Relaxed crystal structures

AgMgGaTe3 (Cm), relaxed in r2SCAN:
{"group": "Cm", "cell": {"a": 14.862, "b": 4.438, "c": 6.434, "beta": 115.83}, "sites": [["Ag", "2a", 0, 0, 0], ["Mg", "2a", 0.3284, 0, 0.3286], ["Ga", "2a", 0.6599, 0, 0.6419], ["Te", "2a", 0.1624, 0, 0.8888], ["Te", "2a", 0.4995, 0, 0.2582], ["Te", "2a", 0.8239, 0, 0.5837]]}

AgMgGaTe3 (I-42d), relaxed in r2SCAN:
{"group": "I-42d", "cell": {"a": 6.403, "c": 37.086}, "sites": [["Mg", "4a", 0, 0, 0], ["Mg", "4b", 0, 0, 0.5], ["Ag", "8c", 0, 0, 0.1678], ["Ga", "8c", 0, 0, 0.3359], ["Te", "8d", 0.2598, 0.25, 0.125], ["Te", "16e", 0.2631, 0.7671, 0.0436]]}

Ag2MgSnTe4 (I-42m), relaxed in r2SCAN:
{"group": "I-42m", "cell": {"a": 6.43, "c": 13.022}, "sites": [["Ag", "4d", 0, 0.5, 0.25], ["Mg", "2a", 0, 0, 0], ["Sn", "2b", 0, 0, 0.5], ["Te", "8i", 0.2526, 0.2526, 0.1269]]}
